Relaxed surfaces of Zr6Cu7Zn16 (Fm-3m)

Miller indices refer to the conventional cell with roughly a = 12.2 Å. A slab's termination, or an adsorbate's site, needn't be the most stable one. Unless it was free, the lattice is the bulk crystal's, which may come from another functional.

A (111) slab with Cu6Zn16 beyond the crystal's formula (Cu34Zn80Zr24), relaxed in r2SCAN:
138
Lattice="8.4814 0 0 0 14.6902 0 0 0 30.5118" pbc="T T F"
Zn 6.479 1.134 7.731
Zn 4.19 5.049 7.743
Zn 2.184 8.51 7.696
Zn 8.475 12.328 7.68
Zn 2.025 1.17 7.842
Zn 6.243 8.504 7.798
Zn 8.47 9.787 8.212
Zn 4.392 2.541 8.323
Cu 2.076 10.996 8.323
Zn 4.225 12.253 8.29
Cu 4.262 0.098 8.394
Cu 2.192 3.632 8.396
Zn 8.464 4.868 8.357
Cu 8.438 7.37 8.372
Cu 6.38 10.981 8.371
Cu 4.201 7.352 8.514
Cu 8.456 14.65 8.523
Zn 2.106 6.153 9.043
Zn 6.365 13.435 9.024
Zn 0.028 2.354 9.083
Zn 6.268 6.165 9.08
Zn 4.231 9.744 9.059
Zn 2.091 13.51 9.054
Zr 5.961 1.35 10.429
Zn 6.96 4.018 10.411
Zr 4.141 4.462 10.437
Zr 1.67 8.782 10.396
Zr 8.443 11.785 10.383
Zr 6.868 8.893 10.513
Zr 2.716 1.542 10.55
Zn 1.324 4.082 10.648
Zn 8.43 6.476 10.65
Zn 2.818 11.425 10.607
Zn 5.589 11.438 10.648
Zn 4.223 13.794 10.646
Zn 0.071 0.023 10.912
Zn 4.253 7.377 10.907
Cu 6.313 6.058 11.75
Cu 8.412 2.45 11.76
Cu 2.06 6.108 11.796
Cu 4.212 9.784 11.781
Cu 6.342 13.437 11.803
Cu 2.11 13.455 11.789
Zn 8.382 4.853 12.756
Zn 4.168 12.186 12.776
Zn 1.379 0.811 12.977
Zn 7.074 0.768 12.974
Zr 5.771 3.327 12.988
Zn 4.193 5.739 12.969
Zn 2.811 8.133 12.952
Zn 5.617 8.127 12.97
Zr 1.538 10.69 13.039
Zn 8.457 13.07 12.957
Zr 4.229 0.447 13.184
Zr 2.489 3.444 13.186
Zr 8.452 7.796 13.184
Zr 6.754 10.762 13.176
Zn 8.403 2.553 14.391
Zn 6.413 6.002 14.392
Zn 4.18 9.897 14.403
Zn 2.177 13.362 14.403
Zn 2.042 6.089 14.498
Zn 6.3 13.418 14.508
Zn 0.012 0.004 15.249
Zn 4.25 7.353 15.232
Cu 2.12 1.224 15.256
Cu 6.361 1.224 15.256
Zn 4.229 2.444 15.263
Cu 0.001 4.893 15.252
Cu 4.235 4.899 15.258
Cu 2.12 8.569 15.256
Cu 6.361 8.569 15.256
Zn 8.472 9.785 15.28
Cu 0.006 12.239 15.254
Cu 4.24 12.245 15.26
Zn 6.422 3.721 16.004
Zn 2.198 11.05 16.014
Zn 2.063 3.777 16.108
Zn 0.061 7.241 16.108
Zn 6.309 11.137 16.119
Zn 4.319 14.586 16.121
Zr 0.012 2.001 17.328
Zr 5.968 6.376 17.336
Zr 4.271 9.343 17.328
Zr 1.752 13.695 17.326
Zn 2.861 1.637 17.535
Zn 5.648 1.681 17.538
Zr 2.703 6.448 17.473
Zn 7.105 9.011 17.542
Zn 0.048 11.4 17.543
Zr 6.952 13.812 17.523
Zn 4.265 4.069 17.555
Zn 1.43 9.006 17.56
Zn 0.073 4.953 17.735
Zn 4.34 12.285 17.756
Cu 2.13 3.683 18.723
Cu 6.38 3.702 18.709
Cu 0.029 7.354 18.731
Cu 2.18 11.031 18.716
Cu 4.311 -0.001 18.752
Cu 6.409 11.081 18.762
Zn 4.169 2.425 19.6
Zn 8.469 9.761 19.605
Zn 0.017 3.344 19.866
Zn 1.423 5.713 19.904
Zn 7.133 5.701 19.864
Zn 4.293 10.663 19.862
Zn 2.917 13.057 19.864
Zr 1.524 0.907 19.962
Zr 5.854 8.246 19.999
Zr 6.761 1.098 20.083
Zr 4.279 5.353 20.129
Zr 2.571 8.357 20.116
Zr 0.1 12.676 20.075
Zn 5.762 13.121 20.101
Zn 4.213 0.095 21.429
Zn 6.454 10.974 21.432
Zn 2.15 3.629 21.458
Zn 6.357 3.703 21.487
Zn 0.01 7.395 21.453
Zn 2.135 10.985 21.469
Cu 4.266 2.489 21.989
Cu 0.04 9.786 21.998
Cu 8.46 2.35 22.118
Cu 6.342 6.157 22.141
Cu 4.284 9.769 22.139
Cu 2.049 13.506 22.116
Zn 0.016 4.885 22.222
Cu 2.165 6.142 22.189
Zn 4.258 12.27 22.155
Zn 8.33 14.598 22.189
Zn 4.252 7.352 22.3
Zn 2.215 1.279 22.67
Zn 6.479 8.634 22.714
Zn 6.243 1.314 22.781
Zn 4.247 4.81 22.832
Zn 2.057 8.628 22.816
Zn 0.051 12.09 22.769

A (111) slab with Cu8Zn14 beyond the crystal's formula (Cu36Zn78Zr24), relaxed in r2SCAN:
138
Lattice="8.4814 0 0 0 14.6902 0 0 0 30.5118" pbc="T T F"
Zn 4.252 5.032 7.742
Zn 6.28 8.522 7.691
Zn 6.512 1.18 7.802
Zn 2.237 8.525 7.751
Zn 0.054 12.361 7.785
Zn 0.013 9.793 8.219
Zn 4.254 2.451 8.26
Zn 0.015 4.912 8.283
Cu 0.01 7.389 8.35
Cu 6.418 11.009 8.346
Zn 4.268 12.239 8.29
Cu 4.309 0.034 8.418
Cu 2.179 3.688 8.406
Cu 6.343 3.671 8.358
Cu 2.106 10.989 8.385
Cu 4.267 7.364 8.486
Cu 0.112 0.046 8.574
Zn 0.02 2.441 9.027
Zn 6.327 6.141 9.039
Zn 4.252 9.754 9.039
Zn 2.147 13.479 9.018
Zn 2.182 6.192 9.063
Zn 6.477 13.486 9.059
Zr 2.472 1.418 10.294
Zr 4.227 4.325 10.426
Zr 6.792 8.814 10.391
Zr 5.848 1.5 10.469
Zr 1.654 8.873 10.464
Zr 0.04 11.697 10.477
Zn 1.363 4.081 10.643
Zn 7.092 4.097 10.644
Zn 0.008 6.503 10.626
Zn 5.652 11.439 10.627
Zn 2.899 11.453 10.657
Zn 4.226 13.824 10.658
Zn 4.229 7.332 10.881
Zn 8.456 14.683 10.935
Cu 8.456 2.449 11.792
Cu 2.129 6.111 11.764
Cu 6.365 6.118 11.767
Cu 4.257 9.788 11.78
Cu 2.117 13.445 11.807
Cu 6.371 13.476 11.76
Zn 0.022 4.908 12.776
Zn 4.294 12.245 12.781
Zn 1.404 0.81 12.947
Zn 4.254 5.728 12.946
Zn 5.648 8.143 12.949
Zn 7.081 0.81 12.974
Zn 2.858 8.151 12.962
Zn 0.005 13.079 12.983
Zr 4.234 0.549 13.123
Zr 2.609 3.383 13.098
Zr 0.01 7.877 13.121
Zr 6.864 10.727 13.101
Zr 5.962 3.439 13.186
Zr 1.74 10.794 13.189
Zn 0.029 2.54 14.444
Zn 2.039 6.057 14.395
Zn 6.448 6.095 14.447
Zn 4.279 9.883 14.441
Zn 6.269 13.405 14.399
Zn 2.208 13.445 14.464
Cu 4.246 4.897 15.24
Zn 4.233 7.344 15.238
Zn 8.475 14.688 15.241
Cu 2.12 1.224 15.256
Cu 6.361 1.224 15.256
Zn 4.247 2.451 15.271
Cu 0.002 4.901 15.253
Cu 2.12 8.569 15.256
Cu 6.361 8.569 15.256
Zn 0.007 9.795 15.274
Cu 4.239 12.237 15.259
Cu 8.476 12.241 15.272
Zn 2.033 3.694 16.048
Zn 6.453 3.733 16.113
Zn 8.444 7.255 16.071
Zn 6.274 11.043 16.065
Zn 2.202 11.081 16.117
Zn 4.212 14.599 16.068
Zr 2.501 6.345 17.323
Zr 6.76 13.7 17.325
Zr 0.007 1.899 17.389
Zr 5.858 6.412 17.411
Zr 4.231 9.262 17.391
Zr 1.632 13.756 17.414
Zn 5.641 1.638 17.538
Zn 4.235 4.06 17.529
Zn 1.382 8.988 17.55
Zn 2.837 1.638 17.565
Zn 7.074 8.995 17.563
Zn 8.468 11.411 17.566
Zn 8.428 4.893 17.731
Zn 4.219 12.231 17.736
Cu 4.266 -0.001 18.72
Cu 2.123 3.694 18.705
Cu 8.465 7.351 18.732
Cu 2.112 11.028 18.747
Cu 6.357 11.021 18.745
Cu 6.351 3.662 18.752
Zn 4.266 2.456 19.577
Zn 0.012 9.806 19.631
Zn 0.015 3.315 19.854
Zn 1.342 5.686 19.855
Zn 7.07 5.7 19.884
Zn 4.233 10.635 19.886
Zn 5.63 13.042 19.868
Zn 2.878 13.058 19.868
Zr 6.874 0.948 20.043
Zr 4.201 5.441 20.035
Zr 2.587 8.266 20.048
Zr 5.93 8.325 20.121
Zr 0.014 12.813 20.086
Zr 1.769 1.03 20.218
Zn 2.059 10.947 21.449
Zn 4.221 0.007 21.485
Zn 2.094 3.659 21.493
Zn 6.245 3.652 21.453
Zn 8.47 7.384 21.473
Zn 6.395 10.997 21.473
Cu 4.128 2.402 21.937
Cu 8.455 9.775 22.026
Cu 8.413 2.414 22.094
Cu 2.135 6.149 22.127
Cu 2.062 13.451 22.105
Zn 8.454 4.899 22.222
Cu 6.305 6.13 22.165
Cu 4.23 9.749 22.162
Zn 4.226 12.227 22.229
Cu 6.379 13.468 22.154
Zn 4.228 7.345 22.292
Zn 8.469 14.688 22.252
Zn 6.21 1.268 22.71
Zn 4.187 4.778 22.727
Zn 2.004 8.614 22.76
Zn 6.442 8.616 22.82
Zn 8.471 12.106 22.77

A (111) slab with Cu8Zn14 beyond the crystal's formula (Cu36Zn78Zr24), relaxed in r2SCAN:
138
Lattice="8.4814 0 0 0 14.6902 0 0 0 30.5118" pbc="T T F"
Zn 2.003 1.163 7.716
Zn 6.479 1.163 7.716
Zn 4.241 5.015 7.72
Zn 2.225 8.51 7.721
Zn 6.257 8.51 7.721
Zn 0 12.382 7.719
Zn 4.241 2.425 8.103
Zn 0 9.825 8.161
Zn 4.241 12.245 8.304
Cu 4.241 0.042 8.351
Cu 2.207 3.625 8.435
Cu 6.274 3.625 8.435
Cu 0 7.451 8.441
Cu 2.087 11.002 8.353
Cu 6.395 11.002 8.353
Cu 0 0.01 8.496
Cu 4.241 7.339 8.505
Zn 4.241 9.744 9.047
Zn 2.077 13.495 9.049
Zn 6.405 13.495 9.049
Zn 0 2.393 9.148
Zn 2.172 6.154 9.151
Zn 6.309 6.154 9.151
Zr 2.569 1.493 10.418
Zr 5.912 1.493 10.418
Zr 4.241 4.414 10.425
Zr 1.677 8.818 10.423
Zr 6.804 8.818 10.423
Zr 0 11.705 10.419
Zn 1.354 4.119 10.615
Zn 7.127 4.119 10.615
Zn 0 6.46 10.621
Zn 2.857 11.442 10.63
Zn 5.624 11.442 10.63
Zn 4.241 13.845 10.627
Zn 0 0.002 10.89
Zn 4.241 7.35 10.906
Cu 0 2.465 11.803
Cu 2.109 6.115 11.81
Cu 6.373 6.115 11.81
Cu 4.241 9.798 11.786
Cu 2.123 13.465 11.778
Cu 6.359 13.465 11.778
Zn 0 4.901 12.786
Zn 4.241 12.24 12.757
Zn 0 13.081 12.947
Zn 1.398 0.807 12.955
Zn 7.083 0.807 12.955
Zn 4.241 5.734 12.97
Zn 2.846 8.152 12.96
Zn 5.635 8.152 12.96
Zr 4.241 0.517 13.134
Zr 2.578 3.408 13.13
Zr 5.903 3.408 13.13
Zr 0 7.879 13.138
Zr 1.668 10.758 13.136
Zr 6.813 10.758 13.136
Zn 0 2.543 14.436
Zn 2.034 6.071 14.44
Zn 6.448 6.071 14.44
Zn 4.241 9.891 14.437
Zn 2.2 13.42 14.433
Zn 6.281 13.42 14.433
Zn 0 0.003 15.24
Zn 4.241 7.342 15.239
Cu 0 12.246 15.247
Cu 4.241 12.248 15.24
Cu 2.12 1.224 15.256
Cu 6.361 1.224 15.256
Zn 4.241 2.446 15.271
Cu 0 4.891 15.271
Cu 4.241 4.892 15.265
Cu 2.12 8.569 15.256
Cu 6.361 8.569 15.256
Zn 0 9.797 15.273
Zn 2.041 3.718 16.079
Zn 6.441 3.718 16.079
Zn 0 7.248 16.075
Zn 2.207 11.067 16.071
Zn 6.274 11.067 16.071
Zn 4.241 14.595 16.076
Zr 0 1.932 17.378
Zr 2.572 6.381 17.376
Zr 5.909 6.381 17.376
Zr 4.241 9.26 17.374
Zr 1.662 13.73 17.382
Zr 6.819 13.73 17.382
Zn 0 11.405 17.542
Zn 2.842 1.641 17.557
Zn 5.639 1.641 17.557
Zn 4.241 4.057 17.565
Zn 1.394 8.987 17.552
Zn 7.087 8.987 17.552
Zn 4.241 12.237 17.726
Zn 0 4.898 17.755
Cu 2.118 3.674 18.734
Cu 6.364 3.674 18.734
Cu 0 7.341 18.726
Cu 2.132 11.023 18.702
Cu 6.349 11.023 18.702
Cu 4.241 14.674 18.709
Zn 4.241 2.446 19.622
Zn 0 9.788 19.606
Zn 0 3.294 19.885
Zn 1.384 5.697 19.882
Zn 7.098 5.697 19.882
Zn 4.241 10.678 19.891
Zn 2.886 13.02 19.896
Zn 5.595 13.02 19.896
Zr 1.671 0.956 20.094
Zr 6.81 0.956 20.094
Zr 4.241 5.434 20.093
Zr 2.564 8.32 20.089
Zr 5.918 8.32 20.089
Zr 0 12.724 20.087
Zn 4.241 0.055 21.364
Zn 2.069 10.984 21.361
Zn 6.413 10.984 21.361
Zn 2.164 3.644 21.463
Zn 6.317 3.644 21.463
Zn 0 7.395 21.464
Cu 4.241 2.438 22.016
Cu 0 9.8 22.007
Cu 4.241 9.687 22.07
Cu 2.033 13.514 22.077
Cu 6.448 13.514 22.077
Cu 0 2.406 22.161
Zn 0 4.894 22.208
Cu 2.154 6.137 22.158
Cu 6.327 6.137 22.158
Zn 0 0.023 22.409
Zn 4.241 7.314 22.351
Zn 2.238 1.286 22.796
Zn 6.243 1.286 22.796
Zn 4.241 4.757 22.793
Zn 2.016 8.629 22.791
Zn 6.465 8.629 22.791
Zn 0 12.124 22.792

A (111) slab with Cu4Zn10 beyond the crystal's formula (Cu11Zn26Zr6), relaxed in r2SCAN:
43
Lattice="8.4814 0 0 -4.2407 7.3451 0 0 0 26.9102" pbc="T T F"
Zn 0 4.897 7.955
Zn 0 2.533 9.356
Zn -2.047 6.078 9.356
Zn 2.047 6.078 9.356
Zn 0 0 9.832
Zn 4.241 2.448 9.903
Cu 2.085 1.204 10.011
Cu 6.397 1.204 10.011
Cu 4.241 4.938 10.011
Cu 0 4.897 10.279
Zn -2.104 3.682 10.73
Zn 2.104 3.682 10.73
Zn 0 7.326 10.73
Zr 0 1.921 12.084
Zr -2.577 6.385 12.084
Zr 2.577 6.385 12.084
Zn 2.831 1.635 12.293
Zn 5.65 1.635 12.293
Zn 4.241 4.076 12.293
Zn 0 4.897 12.629
Cu 4.241 0 13.455
Cu -2.12 3.673 13.455
Cu 2.12 3.673 13.455
Zn 4.241 2.448 14.282
Zn 0 3.269 14.617
Zn -1.41 5.711 14.617
Zn 1.41 5.711 14.617
Zr 1.664 0.96 14.826
Zr 6.818 0.96 14.826
Zr 4.241 5.424 14.826
Zn 4.241 0.019 16.18
Zn 2.137 3.663 16.18
Zn 6.345 3.663 16.18
Cu 4.241 2.448 16.631
Cu 0 2.407 16.899
Cu -2.156 6.141 16.899
Cu 2.156 6.141 16.899
Zn 0 4.897 17.007
Zn 0 0 17.079
Zn 2.194 1.267 17.554
Zn 6.287 1.267 17.554
Zn 4.241 4.812 17.554
Zn 4.241 2.448 18.955

A (111) slab with Cu4Zn20 beyond the crystal's formula (Cu11Zn36Zr6), relaxed in r2SCAN:
53
Lattice="8.4814 0 0 -4.2407 7.3451 0 0 0 26.522" pbc="T T F"
Zn 4.241 0.944 7.482
Zn 2.938 3.201 7.482
Zn 5.544 3.201 7.482
Zn 0 2.718 8.275
Zn -1.887 5.986 8.275
Zn 1.887 5.986 8.275
Zn 2.016 1.164 8.914
Zn 6.466 1.164 8.914
Zn 4.241 5.017 8.914
Cu -2.099 3.685 9.718
Cu 2.099 3.685 9.718
Cu 0 7.321 9.718
Cu 0 0 9.786
Zn 4.241 2.448 9.838
Zn 0 4.897 9.817
Zn 0 2.303 10.764
Zn -2.246 6.194 10.764
Zn 2.246 6.194 10.764
Zr 2.603 1.503 11.892
Zr 5.879 1.503 11.892
Zr 4.241 4.34 11.892
Zn -1.399 4.089 12.074
Zn 1.399 4.089 12.074
Zn 0 6.512 12.074
Zn 0 0 12.323
Cu 0 2.448 13.261
Cu -2.12 6.121 13.261
Cu 2.12 6.121 13.261
Zn 0 4.897 14.199
Zn 1.399 0.808 14.448
Zn 7.082 0.808 14.448
Zn 4.241 5.73 14.448
Zr 4.241 0.557 14.63
Zr 2.603 3.394 14.63
Zr 5.879 3.394 14.63
Zn 0 2.594 15.758
Zn -1.994 6.048 15.758
Zn 1.994 6.048 15.758
Zn 0 0 16.705
Zn 4.241 2.448 16.684
Cu 0 4.897 16.736
Cu 2.099 1.212 16.804
Cu 6.382 1.212 16.804
Cu 4.241 4.921 16.804
Zn -2.016 3.733 17.608
Zn 2.016 3.733 17.608
Zn 0 7.224 17.608
Zn 0 2.179 18.247
Zn -2.354 6.256 18.247
Zn 2.354 6.256 18.247
Zn 2.938 1.696 19.04
Zn 5.544 1.696 19.04
Zn 4.241 3.953 19.04

A (111) slab with Cu4Zn22 beyond the crystal's formula (Cu11Zn38Zr6), relaxed in r2SCAN:
55
Lattice="8.4814 0 0 -4.2407 7.3451 0 0 0 26.9102" pbc="T T F"
Zn 1.307 0.755 7.65
Zn 7.174 0.755 7.65
Zn 4.241 5.836 7.65
Zn 0 4.897 7.873
Zn 4.241 0.226 8.334
Zn 2.316 3.559 8.334
Zn 6.165 3.559 8.334
Zn 0 2.588 9.131
Zn -2 6.051 9.131
Zn 2 6.051 9.131
Zn 4.241 2.448 9.838
Cu 2.144 1.238 9.877
Cu 6.338 1.238 9.877
Cu 4.241 4.87 9.877
Zn 0 0 10.032
Cu 0 4.897 10.326
Zn -2.064 3.705 10.906
Zn 2.064 3.705 10.906
Zn 0 7.28 10.906
Zr 0 1.935 12.069
Zr -2.565 6.378 12.069
Zr 2.565 6.378 12.069
Zn 2.822 1.629 12.249
Zn 5.659 1.629 12.249
Zn 4.241 4.086 12.249
Zn 0 4.897 12.674
Cu 4.241 0 13.455
Cu -2.12 3.673 13.455
Cu 2.12 3.673 13.455
Zn 4.241 2.448 14.236
Zn 0 3.259 14.661
Zn -1.419 5.716 14.661
Zn 1.419 5.716 14.661
Zr 1.675 0.967 14.841
Zr 6.806 0.967 14.841
Zr 4.241 5.41 14.841
Zn 4.241 0.065 16.004
Zn 2.177 3.64 16.004
Zn 6.304 3.64 16.004
Cu 4.241 2.448 16.584
Zn 0 0 16.878
Cu 0 2.475 17.034
Cu -2.097 6.107 17.034
Cu 2.097 6.107 17.034
Zn 0 4.897 17.072
Zn 2.241 1.294 17.779
Zn 6.241 1.294 17.779
Zn 4.241 4.758 17.779
Zn -1.924 3.786 18.576
Zn 1.924 3.786 18.576
Zn 0 7.119 18.576
Zn 4.241 2.448 19.038
Zn 0 1.509 19.261
Zn -2.934 6.59 19.261
Zn 2.934 6.59 19.261
